Relaxed structures: F-43m BP(111)B on Fm-3m CaF2(111)

4 cells of BP(111)B on 3 of CaF2(111), with [1-10] along [1-21]; the film is strained by +3.8% and +3.8% in the plane and −0.8% along its normal. The learned potential PET-MAD placed the film on the substrate, for up to three pairs of terminations. DFT then relaxed up to 6 Å on each side of the interface, with the rest of the substrate held and the rest of the film rigid, and the same atoms of each slab alone.

The strained slab of F-43m BP(111)B alone (36 B and 36 P atoms), relaxed in r2SCAN+rVV10:
72
Lattice="0 6.6465 0 -5.7561 -3.3233 0 0 0 35.84" pbc="T T F"
B -0.963 2.715 7.021
P -4.802 2.714 7.582
P -4.884 -0.609 7.793
P -1.882 1.124 7.792
P -1.882 4.304 7.793
B -3.888 1.134 8.351
B -3.889 4.295 8.351
B -0.872 6.038 8.351
B -0.963 2.715 8.735
P -3.841 1.049 10.363
P -3.84 4.377 10.363
P -0.967 6.037 10.363
P -0.964 2.713 10.57
B -2.883 -0.61 11.025
B -5.749 -2.291 11.055
B -5.75 1.071 11.055
B -2.905 2.713 11.055
P -2.883 -0.611 13.015
P -0.005 1.05 13.015
P -2.883 2.712 13.015
P -0.005 4.373 13.015
B -4.801 -0.612 13.645
B -1.923 1.05 13.645
B -4.801 2.711 13.645
B -1.923 4.373 13.645
P -4.802 -0.611 15.607
P -1.924 1.05 15.607
P -4.802 2.712 15.607
P -1.924 4.373 15.607
B -3.841 1.05 16.237
B -0.963 2.711 16.237
B -3.841 4.373 16.237
B -0.963 6.035 16.237
P -3.842 1.05 18.199
P -0.964 2.712 18.199
P -3.842 4.373 18.199
P -0.964 6.035 18.199
B -2.882 -0.612 18.828
B -0.004 1.05 18.828
B -2.882 2.711 18.828
B -0.004 4.373 18.828
P -2.883 -0.611 20.79
P -0.005 1.05 20.79
P -2.883 2.712 20.79
P -0.005 4.373 20.79
B -4.801 -0.612 21.42
B -1.923 1.05 21.42
B -4.801 2.711 21.42
B -1.923 4.373 21.42
P -4.802 -0.611 23.382
P -1.924 1.05 23.382
P -4.802 2.712 23.382
P -1.924 4.373 23.382
B -3.841 1.05 24.012
B -0.963 2.711 24.012
B -3.841 4.373 24.012
B -0.963 6.035 24.012
P -3.837 1.049 25.976
P -0.967 2.705 25.976
P -3.842 4.372 25.975
P -0.968 6.038 25.976
B -2.882 -0.609 26.615
B -0.011 1.048 26.613
B -2.881 2.705 26.612
B -0.005 4.372 26.566
P -0.011 4.378 28.601
P -2.872 -0.579 28.66
P -0.043 1.055 28.659
P -2.877 2.697 28.655
B -4.769 -0.672 28.818
B -4.77 2.784 28.816
B -2.003 4.381 28.817

The interface (36 B, 18 Ca, 36 F and 36 P atoms), relaxed in r2SCAN+rVV10:
126
Lattice="0 6.6465 0 -5.7561 -3.3233 0 0 0 56" pbc="T T F"
F -5.752 -3.321 6.724
F -3.833 0.002 6.724
F -1.914 3.325 6.724
Ca -5.754 1.106 7.533
Ca -1.917 1.106 7.533
Ca -3.835 4.429 7.533
F -5.752 -1.108 8.324
F -3.833 2.216 8.324
F -1.914 5.539 8.324
F -1.918 1.107 9.866
F -3.837 4.431 9.866
F 0 4.43 9.866
Ca -1.922 -1.108 10.65
Ca -3.841 2.215 10.65
Ca -0.004 2.215 10.65
F -3.837 -0.002 11.438
F -1.919 3.322 11.438
F 0 6.645 11.438
F -1.919 -1.108 13.01
F -3.837 2.216 13.01
F 0 2.215 13.01
Ca -3.837 0 13.793
Ca 0 0 13.793
Ca -1.919 3.323 13.793
F -3.837 -2.216 14.576
F -1.919 1.108 14.576
F 0 4.431 14.576
F -3.837 0 16.143
F 0 0 16.143
F -1.919 3.323 16.143
Ca -3.837 -2.216 16.926
Ca -1.919 1.108 16.926
Ca 0 4.431 16.926
F -1.919 -1.108 17.709
F -3.837 2.216 17.709
F 0 2.215 17.709
F -1.912 1.103 19.264
F -3.836 4.43 19.254
F -0.006 4.432 19.299
Ca -3.874 2.202 20.049
Ca -5.742 -1.089 20.068
Ca -1.898 5.535 20.054
F -3.767 -0.044 20.826
F -2.007 3.261 20.814
F -5.728 -3.219 20.864
F -4.057 2.026 22.438
F -0.036 2.506 22.45
F -1.673 5.453 22.36
Ca -2.08 3.19 23.083
Ca -3.68 -0.079 23.172
Ca -0.002 0.114 23.232
F -3.833 4.428 23.359
F -1.897 1.102 23.875
F -1.503 4.708 24.8
P -4.439 -0.378 26.113
P -4.449 2.998 26.108
P -1.625 4.649 26.473
B -3.571 -2.012 26.963
B -4.276 1.31 27.126
B -0.194 3.592 27.163
B -0.188 5.675 27.184
P -3.482 4.63 28.949
P -3.54 1.308 28.969
P -0.568 3.01 29.011
P -0.564 6.252 29.02
B -5.388 -2.015 29.598
B -2.524 -0.354 29.582
B -2.526 2.968 29.581
B -5.389 1.306 29.738
P -5.395 -2.017 31.603
P -2.517 -0.355 31.603
P -5.395 1.306 31.603
P -2.517 2.968 31.603
B -4.435 -0.356 32.233
B -1.557 1.306 32.233
B -4.435 2.968 32.233
B -1.557 4.629 32.233
P -4.436 -0.355 34.195
P -1.558 1.306 34.195
P -4.436 2.968 34.195
P -1.558 4.63 34.195
B -3.476 1.306 34.825
B -0.598 2.968 34.825
B -3.476 4.629 34.825
B -0.598 6.291 34.825
P -3.477 1.306 36.786
P -0.599 2.968 36.786
P -3.477 4.63 36.786
P -0.599 6.291 36.786
B -5.394 -2.017 37.416
B -2.516 -0.356 37.416
B -5.394 1.306 37.416
B -2.516 2.968 37.416
P -5.395 -2.017 39.378
P -2.517 -0.355 39.378
P -5.395 1.306 39.378
P -2.517 2.968 39.378
B -4.435 -0.356 40.008
B -1.557 1.306 40.008
B -4.435 2.968 40.008
B -1.557 4.629 40.008
P -4.436 -0.355 41.97
P -1.558 1.306 41.97
P -4.436 2.968 41.97
P -1.558 4.63 41.97
B -3.476 1.306 42.6
B -0.598 2.968 42.6
B -3.476 4.629 42.6
B -0.598 6.291 42.6
P -3.488 1.325 44.556
P -0.599 2.966 44.616
P -3.488 4.612 44.556
P -0.578 6.29 44.555
B -2.517 -0.356 44.971
B -5.397 -2.016 45.253
B -5.397 1.302 45.253
B -2.515 2.968 45.254
P -2.518 -0.355 46.832
P -5.397 -2.015 47.35
P -5.396 1.311 47.351
P -2.521 2.97 47.352
B -4.437 2.971 47.551
B -4.218 -0.354 47.805
B -1.67 1.118 47.803
B -1.667 4.82 47.81
P -2.518 -0.352 49.209

The strained slab of F-43m BP(111)B alone (36 B and 36 P atoms), relaxed in r2SCAN+rVV10:
72
Lattice="0 6.6465 0 -5.7561 -3.3233 0 0 0 36" pbc="T T F"
P -4.408 -0.408 6.567
P -4.408 2.997 6.566
P -1.601 4.618 6.566
B -3.979 1.295 7.344
B -0.341 3.395 7.343
B -0.341 5.841 7.343
B -3.472 4.618 7.354
P -3.46 1.294 9.23
P -0.599 2.946 9.229
P -0.599 6.29 9.229
P -3.472 4.618 9.263
B -5.386 -2.028 9.867
B -2.514 -0.371 9.866
B -5.39 1.295 9.872
B -2.514 2.96 9.867
P -5.39 -2.029 11.837
P -2.512 -0.367 11.837
P -5.39 1.294 11.837
P -2.512 2.956 11.837
B -4.43 -0.368 12.467
B -1.552 1.294 12.467
B -4.43 2.956 12.467
B -1.552 4.617 12.467
P -4.431 -0.367 14.429
P -1.553 1.294 14.429
P -4.431 2.956 14.429
P -1.553 4.618 14.429
B -3.47 1.294 15.059
B -0.592 2.956 15.059
B -3.47 4.617 15.059
B -0.592 6.279 15.059
P -3.471 1.294 17.02
P -0.593 2.956 17.02
P -3.471 4.618 17.02
P -0.593 6.279 17.02
B -5.389 -2.029 17.65
B -2.511 -0.367 17.65
B -5.389 1.294 17.65
B -2.511 2.956 17.65
P -5.39 -2.029 19.612
P -2.512 -0.367 19.612
P -5.39 1.294 19.612
P -2.512 2.956 19.612
B -4.43 -0.368 20.242
B -1.552 1.294 20.242
B -4.43 2.956 20.242
B -1.552 4.617 20.242
P -4.431 -0.367 22.204
P -1.553 1.294 22.204
P -4.431 2.956 22.204
P -1.553 4.618 22.204
B -3.47 1.294 22.834
B -0.592 2.956 22.834
B -3.47 4.617 22.834
B -0.592 6.279 22.834
P -3.482 1.313 24.79
P -3.483 4.6 24.79
P -0.573 6.278 24.789
P -0.594 2.954 24.85
B -2.511 -0.368 25.205
B -5.392 -2.028 25.487
B -5.392 1.291 25.487
B -2.51 2.956 25.488
P -2.513 -0.367 27.066
P -5.392 -2.027 27.584
P -5.39 1.299 27.585
P -2.516 2.958 27.586
B -4.432 2.959 27.785
B -4.213 -0.366 28.039
B -1.664 1.106 28.037
B -1.662 4.809 28.044
P -2.512 -0.364 29.443
